Relaxed structures from a DFT study of As on B's site next to interstitial H in BAs (F-43m)

They can include metastable forms and reference structures, such as a clean host or a free molecule. Learned potentials proposed many of the starting structures, and made any amorphous part.

A periodic cell (As129B127H, charge +1), relaxed in DD-r2SCAN (10.7% exact exchange):
257
Lattice="-9.5466 9.5466 9.5466 9.5466 -9.5466 9.5466 9.5466 9.5466 -9.5466" pbc="T T T"
As 8.364 8.355 -8.347
B 9.553 7.157 -7.154
B 7.191 9.543 -7.121
As 8.353 5.966 -5.966
As 5.964 8.355 -5.951
B 4.778 4.761 -4.76
B 9.546 4.773 -4.773
B 7.162 7.157 -4.769
B 4.771 9.548 -4.762
As 3.582 3.576 -3.574
As 8.346 3.584 -3.583
As 13.119 3.607 -3.604
As 5.966 5.966 -3.576
As 10.736 5.973 -3.583
As 3.578 8.351 -3.573
As 8.353 8.354 -3.576
As 5.968 10.742 -3.573
As 3.583 13.128 -3.574
B 4.775 2.384 -2.384
B 9.535 2.391 -2.389
B 14.323 2.426 -2.418
B 2.39 4.774 -2.386
B 7.158 4.775 -2.385
B 11.928 4.784 -2.389
B 4.774 7.159 -2.384
B 9.544 7.162 -2.385
B 2.387 9.545 -2.383
B 7.16 9.545 -2.384
B 4.774 11.932 -2.383
B 2.392 14.315 -2.383
As 12.978 1.341 -1.307
As 3.582 1.193 -1.193
As 8.346 1.195 -1.196
As 1.199 3.582 -1.194
As 5.965 3.58 -1.193
As 10.706 3.613 -1.198
As 3.58 5.967 -1.193
As 8.344 5.976 -1.193
As 1.193 8.353 -1.192
As 5.966 8.353 -1.192
As 3.587 10.732 -1.191
As 8.352 10.739 -1.193
As 1.216 13.104 -1.191
B 9.535 0.002 0.002
B 2.388 2.386 -0.002
B 7.156 2.386 -0.001
B 11.882 2.438 0.018
B 0.012 4.786 -0.006
B 4.772 4.773 -0.001
B 9.528 4.791 0.003
B 2.389 7.163 -0.002
B 7.156 7.164 0.001
B 0 9.545 0.001
B 4.776 9.543 0
B 2.4 11.919 0.001
B 7.157 11.931 -0.002
B 0.044 14.275 0.015
As 3.582 -1.194 1.193
As 8.346 -1.196 1.195
As 1.197 1.193 1.193
As 5.964 1.186 1.186
As 10.719 1.198 1.198
As -1.169 3.607 1.201
As 3.58 3.578 1.19
As 8.347 3.581 1.19
As 13.121 3.6 1.198
As 1.197 5.972 1.19
As 5.964 5.966 1.191
As 10.738 5.973 1.19
As 3.58 8.353 1.191
As 8.353 8.355 1.191
As 1.195 10.737 1.193
As 5.966 10.739 1.191
As -1.188 13.116 1.197
As 3.582 13.124 1.193
As 1.203 15.507 1.197
As 12.978 -1.307 1.342
As 15.627 1.341 1.342
B 4.775 -2.384 2.384
B 9.535 -2.389 2.391
B 14.323 -2.418 2.426
B 2.388 -0.002 2.386
B 7.156 -0.002 2.386
B 11.882 0.018 2.438
B 0.008 2.389 2.389
B 4.772 2.373 2.373
B 9.537 2.393 2.393
B 14.302 2.438 2.438
B -2.385 4.784 2.391
B 2.383 4.773 2.38
B 7.156 4.769 2.381
B 11.927 4.783 2.393
B -0.001 7.161 2.383
B 4.77 7.158 2.382
B 9.551 7.163 2.381
B 2.386 9.545 2.385
B 7.161 9.55 2.382
B -0.001 11.926 2.39
B 4.775 11.933 2.385
B -2.385 14.313 2.393
B 2.393 14.32 2.39
As 3.582 -3.574 3.576
As 8.346 -3.583 3.584
As 13.119 -3.604 3.607
As 1.199 -1.195 3.583
As 5.965 -1.194 3.58
As 10.706 -1.198 3.613
As -1.169 1.201 3.607
As 3.58 1.19 3.578
As 8.347 1.19 3.581
As 13.121 1.198 3.601
As -3.576 3.613 3.613
As 1.197 3.582 3.582
As 5.964 3.557 3.557
As 10.737 3.583 3.583
As -1.191 5.973 3.584
As 3.576 5.961 3.57
As 8.357 5.962 3.567
As -3.58 8.355 3.58
As 1.19 8.352 3.574
As 5.967 8.352 3.569
As -1.2 10.737 3.576
As 3.579 10.74 3.576
As -3.579 13.121 3.583
As 1.191 13.128 3.576
B 4.758 4.729 4.729
B 7.163 7.156 4.744
B 4.778 -4.761 4.761
B 9.546 -4.773 4.773
B 2.39 -2.386 4.774
B 7.158 -2.385 4.775
B 11.928 -2.389 4.784
B 0.012 -0.006 4.786
B 4.772 -0.001 4.773
B 9.528 0.003 4.791
B -2.385 2.391 4.784
B 2.383 2.38 4.773
B 7.156 2.381 4.769
B 11.927 2.393 4.783
B -4.777 4.791 4.791
B -0.001 4.773 4.773
B 9.545 4.775 4.775
B -2.389 7.162 4.775
B 2.38 7.157 4.766
B -4.773 9.547 4.773
B -0.013 9.541 4.761
B 4.774 9.545 4.767
B -2.388 11.93 4.774
B 2.384 11.935 4.765
As 5.947 5.899 5.899
As 8.421 8.373 5.899
As 1.166 10.747 5.942
As 8.353 -5.966 5.966
As 5.966 -3.577 5.966
As 10.736 -3.583 5.973
As 3.58 -1.193 5.967
As 8.344 -1.194 5.976
As 1.197 1.19 5.973
As 5.964 1.191 5.966
As 10.738 1.19 5.973
As -1.191 3.584 5.973
As 3.576 3.57 5.961
As 8.357 3.567 5.963
As -3.58 5.976 5.976
As 1.192 5.966 5.966
As 10.753 5.962 5.963
As -5.965 8.355 5.966
As -1.197 8.354 5.966
As 3.573 8.355 5.955
As -3.581 10.739 5.967
As 5.964 10.746 5.955
B 4.728 7.089 7.089
H 7.195 7.124 7.124
B 2.347 9.543 7.129
B 7.23 9.592 7.089
B 9.553 -7.154 7.157
B 7.162 -4.769 7.157
B 4.774 -2.384 7.159
B 9.544 -2.385 7.162
B 2.389 -0.002 7.163
B 7.156 0.001 7.164
B -0.001 2.383 7.161
B 4.77 2.382 7.158
B 9.551 2.381 7.163
B 7.163 4.744 7.156
B -2.389 4.775 7.162
B 2.38 4.766 7.157
B -4.774 7.164 7.164
B -0.005 7.157 7.157
B 9.575 7.156 7.156
B -7.156 9.55 7.158
B -2.39 9.545 7.159
As 6.319 8 8
As 8.364 -8.347 8.355
As 5.964 -5.952 8.355
As 3.578 -3.573 8.351
As 8.353 -3.577 8.354
As 1.193 -1.192 8.353
As 5.966 -1.192 8.353
As 3.58 1.191 8.353
As 8.353 1.191 8.355
As -3.58 3.58 8.355
As 1.19 3.574 8.352
As 5.967 3.568 8.352
As 8.421 5.899 8.373
As -5.965 5.966 8.355
As -1.197 5.966 8.354
As 3.573 5.955 8.355
As -8.342 8.352 8.352
As -3.582 8.353 8.353
As 1.178 8.355 8.355
B 7.191 -7.121 9.543
B 4.771 -4.762 9.548
B 2.387 -2.383 9.545
B 7.16 -2.384 9.546
B 0 0.001 9.546
B 4.776 0 9.543
B 2.386 2.385 9.545
B 7.161 2.382 9.55
B -4.773 4.773 9.547
B -0.013 4.761 9.541
B 4.774 4.767 9.546
B 2.347 7.128 9.543
B -7.156 7.158 9.55
B -2.39 7.159 9.546
B -9.541 9.545 9.546
B -4.774 9.543 9.543
As 4.834 9.486 9.486
B 7.23 7.089 9.592
As 5.968 -3.573 10.742
As 3.587 -1.191 10.733
As 8.352 -1.193 10.739
As 1.195 1.193 10.737
As 5.966 1.191 10.739
As -1.2 3.576 10.737
As 3.579 3.576 10.74
As 1.166 5.942 10.747
As -3.581 5.967 10.739
As 5.964 5.955 10.747
B 4.774 -2.383 11.933
B 2.4 0.001 11.92
B 7.157 -0.002 11.931
B -0.001 2.39 11.926
B 4.775 2.385 11.933
B -2.388 4.774 11.93
B 2.384 4.765 11.936
As 3.583 -3.574 13.128
As 1.216 -1.191 13.104
As -1.188 1.197 13.116
As 3.582 1.193 13.124
As -3.579 3.582 13.121
As 1.191 3.576 13.129
B 2.392 -2.383 14.316
B 0.044 0.014 14.275
B -2.385 2.393 14.313
B 2.393 2.39 14.32
As 1.203 1.197 15.508

A periodic cell (As129B127H, net moment 1 μB), relaxed in DD-r2SCAN (10.7% exact exchange):
257
Lattice="-9.5466 9.5466 9.5466 9.5466 -9.5466 9.5466 9.5466 9.5466 -9.5466" pbc="T T T"
As 8.149 8.15 -8.102
B 9.556 7.105 -7.087
B 7.105 9.556 -7.087
As 8.349 5.922 -5.923
As 5.922 8.349 -5.923
B 4.771 4.772 -4.77
B 7.154 7.154 -4.759
B 9.548 4.746 -4.745
B 4.746 9.548 -4.745
As 3.579 3.58 -3.577
As 8.353 3.565 -3.564
As 13.116 3.587 -3.584
As 5.962 5.962 -3.57
As 10.737 5.966 -3.575
As 3.565 8.354 -3.564
As 8.352 8.352 -3.575
As 5.965 10.738 -3.575
As 3.587 13.117 -3.584
B 4.779 2.389 -2.386
B 9.546 2.378 -2.378
B 14.304 2.396 -2.393
B 2.389 4.78 -2.386
B 7.161 4.771 -2.381
B 11.928 4.778 -2.384
B 4.77 7.162 -2.381
B 9.545 7.16 -2.384
B 2.378 9.547 -2.378
B 7.16 9.546 -2.384
B 4.777 11.928 -2.384
B 2.395 14.304 -2.393
As 3.591 1.199 -1.191
As 8.354 1.19 -1.19
As 13.122 1.196 -1.195
As 1.199 3.591 -1.191
As 5.97 3.583 -1.19
As 10.738 3.58 -1.192
As 3.582 5.97 -1.19
As 8.353 5.967 -1.191
As 1.189 8.354 -1.19
As 5.967 8.354 -1.191
As 3.579 10.738 -1.192
As 1.195 13.122 -1.195
B 4.78 0 0
B 14.311 0.002 0.002
B 2.414 2.414 0.006
B 7.161 2.386 0.001
B 11.931 2.387 0
B 0 4.78 0
B 4.788 4.788 0.002
B 9.546 4.773 0.001
B 2.386 7.162 0.001
B 7.164 7.164 0.001
B 4.773 9.546 0.001
B 9.545 9.545 0.001
B 2.387 11.931 0
B 0.001 14.312 0.002
As 3.591 -1.191 1.199
As 8.354 -1.19 1.19
As 13.122 -1.195 1.196
As 5.969 1.195 1.195
As 10.739 1.189 1.19
As 15.507 1.196 1.196
As -1.191 3.591 1.199
As 3.6 3.6 1.192
As 8.353 3.579 1.193
As 13.122 3.582 1.192
As 1.195 5.97 1.195
As 5.974 5.974 1.193
As 10.738 5.968 1.193
As -1.19 8.354 1.19
As 3.578 8.354 1.193
As 8.354 8.354 1.193
As 1.189 10.739 1.189
As 5.967 10.739 1.193
As -1.196 13.122 1.196
As 3.582 13.122 1.192
As 1.195 15.507 1.196
As 1.292 1.293 1.293
B 4.779 -2.386 2.389
B 9.546 -2.378 2.379
B 14.304 -2.393 2.396
B 2.414 0.006 2.414
B 7.161 0 2.386
B 11.931 0 2.387
B 0.006 2.414 2.414
B 4.776 2.389 2.389
B 9.546 2.378 2.378
B 14.316 2.389 2.389
B -2.387 4.78 2.389
B 2.388 4.777 2.389
B 7.16 4.774 2.385
B 11.931 4.771 2.383
B 0 7.162 2.386
B 4.773 7.161 2.385
B 9.546 7.159 2.385
B -2.379 9.547 2.379
B 2.378 9.547 2.378
B 7.159 9.546 2.385
B -0.001 11.931 2.387
B 4.77 11.932 2.383
B -2.394 14.304 2.396
B 2.388 14.317 2.389
As 3.579 -3.577 3.58
As 8.353 -3.564 3.565
As 13.116 -3.584 3.587
As 1.199 -1.191 3.592
As 5.97 -1.19 3.583
As 10.738 -1.192 3.58
As -1.191 1.199 3.592
As 3.6 1.192 3.6
As 8.353 1.193 3.579
As 13.122 1.192 3.582
As -3.577 3.58 3.58
As 1.191 3.6 3.6
As 5.969 3.581 3.582
As 10.739 3.565 3.565
As -1.191 5.97 3.583
As 3.581 5.969 3.582
As 8.354 5.963 3.576
As -3.565 8.354 3.565
As 1.192 8.354 3.579
As 5.963 8.354 3.576
As -1.192 10.738 3.58
As 3.565 10.739 3.565
As -3.584 13.117 3.587
As 1.191 13.122 3.582
B 9.548 -4.745 4.746
B 9.546 4.746 4.747
B -4.746 9.548 4.746
B 4.746 9.546 4.747
B 4.771 -4.77 4.772
B 2.389 -2.386 4.78
B 7.161 -2.381 4.771
B 11.928 -2.384 4.778
B 0 0 4.78
B 4.788 0.002 4.789
B 9.546 0.001 4.773
B -2.387 2.389 4.78
B 2.388 2.389 4.777
B 7.16 2.385 4.774
B 11.931 2.383 4.771
B -4.771 4.772 4.772
B 0.002 4.788 4.789
B 4.775 4.775 4.775
B -2.382 7.162 4.771
B 2.384 7.161 4.774
B 7.161 7.161 4.769
B 0 9.546 4.773
B -2.385 11.928 4.778
B 2.383 11.932 4.771
As 8.349 -5.923 5.922
As 10.751 5.92 5.921
As -5.923 8.349 5.922
As 5.92 10.751 5.921
As 5.962 -3.57 5.962
As 10.737 -3.575 5.966
As 3.582 -1.19 5.971
As 8.353 -1.191 5.968
As 1.195 1.195 5.97
As 5.974 1.193 5.974
As 10.738 1.192 5.968
As -1.191 3.583 5.971
As 3.581 3.581 5.969
As 8.354 3.576 5.964
As -3.571 5.962 5.962
As 1.192 5.974 5.974
As 5.969 5.97 5.97
As -1.192 8.354 5.968
As 3.575 8.354 5.964
As 8.357 8.357 5.958
As -3.575 10.738 5.966
As 1.192 10.739 5.968
B 9.556 -7.087 7.105
B 9.568 7.103 7.103
B -7.088 9.556 7.105
B 7.103 9.568 7.103
B 7.154 -4.759 7.154
B 4.77 -2.381 7.162
B 9.545 -2.384 7.16
B 2.386 0 7.162
B 7.164 0.001 7.164
B 0 2.386 7.162
B 4.773 2.385 7.161
B 9.546 2.385 7.159
B -2.382 4.771 7.162
B 2.384 4.774 7.161
B 7.161 4.769 7.162
B -4.76 7.154 7.154
B 0.001 7.164 7.164
B 4.769 7.161 7.162
B -2.384 9.546 7.16
B 2.385 9.546 7.159
As 8.149 -8.102 8.15
As -8.102 8.15 8.15
As 5.922 -5.923 8.35
As -5.923 5.922 8.35
As 3.565 -3.564 8.354
As 8.352 -3.575 8.352
As 1.189 -1.19 8.354
As 5.967 -1.191 8.354
As -1.19 1.19 8.354
As 3.578 1.193 8.354
As 8.354 1.193 8.355
As -3.565 3.565 8.354
As 1.192 3.579 8.354
As 5.963 3.576 8.354
As -1.192 5.967 8.354
As 3.575 5.963 8.354
As 8.357 5.958 8.358
As -3.576 8.352 8.352
As 1.193 8.354 8.355
As 5.958 8.358 8.358
H 8.453 8.454 8.454
As 9.354 9.355 9.355
B 4.746 -4.745 9.548
B 2.378 -2.378 9.547
B 7.16 -2.384 9.546
B 4.773 0.001 9.546
B 9.545 0.001 9.545
B -2.379 2.378 9.547
B 2.378 2.378 9.547
B 7.159 2.385 9.546
B -4.746 4.746 9.548
B 4.746 4.746 9.546
B 0 4.773 9.546
B -2.384 7.16 9.546
B 2.385 7.159 9.546
B 0 9.545 9.545
B 7.105 -7.087 9.556
B -7.088 7.105 9.556
B 7.103 7.103 9.568
As 5.965 -3.575 10.738
As 3.579 -1.192 10.738
As 1.189 1.189 10.739
As 5.967 1.192 10.739
As -1.192 3.58 10.738
As 3.565 3.565 10.739
As -3.575 5.966 10.738
As 1.192 5.968 10.739
As 5.92 5.92 10.751
B 4.777 -2.384 11.928
B 2.387 0 11.931
B -0.001 2.387 11.931
B 4.77 2.383 11.932
B -2.385 4.778 11.928
B 2.383 4.771 11.932
As 3.587 -3.584 13.117
As 1.195 -1.195 13.122
As -1.196 1.196 13.122
As 3.582 1.192 13.122
As -3.584 3.587 13.117
As 1.191 3.582 13.122
B 2.395 -2.393 14.304
B 0.001 0.002 14.312
B -2.394 2.396 14.304
B 2.388 2.389 14.317
As 1.195 1.196 15.507

A periodic cell (As129B127H, charge -1), relaxed in DD-r2SCAN (10.7% exact exchange):
257
Lattice="-9.5466 9.5466 9.5466 9.5466 -9.5466 9.5466 9.5466 9.5466 -9.5466" pbc="T T T"
As 8.128 8.128 -8.089
B 9.553 7.106 -7.089
B 7.106 9.553 -7.089
As 8.352 5.924 -5.925
As 5.924 8.353 -5.925
B 4.771 4.772 -4.77
B 7.154 7.155 -4.761
B 9.547 4.744 -4.743
B 4.744 9.547 -4.744
As 3.578 3.579 -3.576
As 8.354 3.565 -3.563
As 13.117 3.586 -3.583
As 5.963 5.964 -3.571
As 10.738 5.966 -3.576
As 3.564 8.355 -3.563
As 8.353 8.353 -3.578
As 5.965 10.738 -3.576
As 3.585 13.118 -3.583
B 4.778 2.388 -2.384
B 9.546 2.378 -2.377
B 14.306 2.395 -2.393
B 2.387 4.778 -2.384
B 7.161 4.771 -2.381
B 11.928 4.778 -2.385
B 4.77 7.162 -2.381
B 9.545 7.161 -2.385
B 2.377 9.547 -2.377
B 7.16 9.546 -2.385
B 4.778 11.928 -2.385
B 2.394 14.306 -2.393
As 3.583 1.201 -1.19
As 8.353 1.189 -1.189
As 13.124 1.195 -1.194
As 1.201 3.584 -1.19
As 5.97 3.583 -1.19
As 10.739 3.579 -1.192
As 3.583 5.97 -1.19
As 8.354 5.968 -1.192
As 1.189 8.354 -1.189
As 5.968 8.354 -1.192
As 3.579 10.739 -1.192
As 1.194 13.125 -1.194
B 4.775 0.001 0.001
B 14.317 0 0
B 2.418 2.419 0.016
B 7.16 2.385 0
B 11.932 2.386 0
B 0 4.775 0.001
B 4.792 4.793 0.004
B 9.546 4.773 0.001
B 2.385 7.161 0
B 7.166 7.166 0.002
B 4.773 9.546 0.001
B 9.545 9.546 0.001
B 2.386 11.932 0
B 0 14.317 0
As 3.583 -1.19 1.201
As 8.353 -1.189 1.189
As 13.124 -1.195 1.195
As 5.967 1.194 1.195
As 10.739 1.189 1.189
As 15.513 1.197 1.197
As -1.191 3.584 1.201
As 3.602 3.603 1.19
As 8.353 3.578 1.192
As 13.122 3.583 1.192
As 1.194 5.968 1.195
As 5.976 5.977 1.192
As 10.738 5.968 1.193
As -1.19 8.354 1.189
As 3.577 8.353 1.192
As 8.355 8.355 1.193
As 1.188 10.739 1.189
As 5.967 10.739 1.193
As -1.195 13.125 1.195
As 3.582 13.123 1.192
As 1.197 15.514 1.197
As 1.316 1.317 1.317
B 4.778 -2.384 2.388
B 9.546 -2.377 2.378
B 14.306 -2.393 2.395
B 2.418 0.016 2.419
B 7.16 0 2.386
B 11.932 -0.001 2.386
B 0.016 2.419 2.419
B 4.776 2.389 2.389
B 9.546 2.377 2.377
B 14.317 2.387 2.387
B -2.384 4.778 2.388
B 2.389 4.777 2.389
B 7.161 4.774 2.385
B 11.931 4.77 2.383
B 0 7.161 2.386
B 4.773 7.161 2.385
B 9.546 7.16 2.386
B -2.378 9.547 2.378
B 2.376 9.547 2.377
B 7.159 9.546 2.386
B -0.001 11.932 2.386
B 4.77 11.932 2.383
B -2.394 14.306 2.395
B 2.387 14.318 2.387
As 3.578 -3.576 3.579
As 8.354 -3.564 3.565
As 13.117 -3.583 3.586
As 1.201 -1.19 3.584
As 5.97 -1.19 3.583
As 10.739 -1.192 3.58
As -1.191 1.201 3.584
As 3.602 1.19 3.603
As 8.353 1.192 3.578
As 13.122 1.192 3.583
As -3.577 3.579 3.579
As 1.19 3.603 3.603
As 5.968 3.581 3.581
As 10.738 3.564 3.564
As -1.191 5.97 3.583
As 3.58 5.969 3.581
As 8.353 5.962 3.575
As -3.564 8.355 3.565
As 1.191 8.353 3.578
As 5.962 8.354 3.575
As -1.192 10.739 3.58
As 3.564 10.738 3.564
As -3.583 13.118 3.586
As 1.191 13.123 3.583
B 9.547 -4.744 4.745
B 9.546 4.743 4.744
B -4.744 9.547 4.745
B 4.743 9.547 4.744
B 4.771 -4.77 4.772
B 2.387 -2.384 4.778
B 7.161 -2.381 4.771
B 11.928 -2.385 4.778
B 0 0.001 4.775
B 4.792 0.004 4.793
B 9.546 0.001 4.773
B -2.384 2.388 4.778
B 2.389 2.389 4.777
B 7.161 2.384 4.774
B 11.931 2.383 4.771
B -4.77 4.772 4.772
B 0.003 4.793 4.793
B 4.774 4.775 4.775
B -2.382 7.162 4.771
B 2.384 7.161 4.774
B 7.161 7.161 4.766
B 0 9.546 4.773
B -2.385 11.928 4.778
B 2.383 11.932 4.771
As 8.352 -5.925 5.924
As 10.747 5.921 5.921
As -5.925 8.353 5.924
As 5.921 10.747 5.921
As 5.963 -3.571 5.964
As 10.738 -3.576 5.966
As 3.583 -1.19 5.97
As 8.354 -1.192 5.968
As 1.194 1.194 5.968
As 5.976 1.192 5.977
As 10.738 1.193 5.968
As -1.191 3.583 5.97
As 3.58 3.581 5.969
As 8.353 3.575 5.962
As -3.572 5.964 5.964
As 1.191 5.977 5.977
As 5.969 5.969 5.969
As -1.193 8.354 5.968
As 3.575 8.354 5.962
As 8.352 8.352 5.962
As -3.576 10.738 5.966
As 1.192 10.739 5.968
B 9.553 -7.089 7.107
B 9.564 7.102 7.102
B -7.09 9.553 7.107
B 7.101 9.565 7.102
B 7.154 -4.761 7.155
B 4.77 -2.381 7.162
B 9.545 -2.385 7.161
B 2.385 0 7.161
B 7.166 0.001 7.167
B 0 2.385 7.161
B 4.773 2.384 7.162
B 9.546 2.386 7.16
B -2.382 4.771 7.162
B 2.384 4.774 7.162
B 7.161 4.766 7.162
B -4.762 7.155 7.155
B 0.001 7.166 7.167
B 4.766 7.161 7.162
B -2.386 9.546 7.161
B 2.386 9.546 7.16
As 8.128 -8.089 8.129
As -8.089 8.128 8.128
As 5.924 -5.925 8.353
As 3.564 -3.564 8.355
As 8.353 -3.578 8.353
As 1.189 -1.189 8.354
As 5.968 -1.192 8.354
As -1.19 1.189 8.354
As 3.577 1.192 8.353
As 8.355 1.193 8.356
As -3.564 3.565 8.355
As 1.191 3.578 8.353
As 5.962 3.575 8.354
As -5.925 5.924 8.353
As -1.193 5.968 8.355
As 3.575 5.962 8.354
As 8.352 5.961 8.352
As -3.579 8.353 8.353
As 1.193 8.355 8.356
As 5.961 8.352 8.352
H 8.453 8.453 8.453
As 9.355 9.355 9.355
B 4.744 -4.744 9.547
B 2.377 -2.377 9.547
B 7.16 -2.385 9.546
B 4.773 0.001 9.546
B 9.545 0.001 9.546
B -2.378 2.378 9.547
B 2.376 2.377 9.547
B 7.159 2.386 9.546
B -4.744 4.744 9.547
B 4.743 4.743 9.547
B 0 4.773 9.546
B -2.386 7.161 9.546
B 2.386 7.16 9.546
B 0 9.546 9.546
B 7.106 -7.089 9.553
B -7.09 7.106 9.553
B 7.101 7.102 9.565
As 5.965 -3.576 10.738
As 3.579 -1.192 10.739
As 1.188 1.189 10.74
As 5.967 1.193 10.739
As -1.192 3.579 10.739
As 3.564 3.564 10.738
As 5.921 5.921 10.747
As -3.576 5.966 10.738
As 1.192 5.968 10.739
B 4.778 -2.385 11.929
B 2.386 -0.001 11.933
B -0.001 2.386 11.933
B 4.77 2.383 11.932
B -2.385 4.778 11.929
B 2.383 4.77 11.932
As 3.585 -3.583 13.118
As 1.194 -1.195 13.125
As -1.195 1.195 13.125
As 3.582 1.192 13.123
As -3.583 3.586 13.118
As 1.191 3.583 13.123
B 2.394 -2.393 14.307
B 0 0 14.317
B -2.394 2.395 14.307
B 2.387 2.387 14.318
As 1.197 1.197 15.514
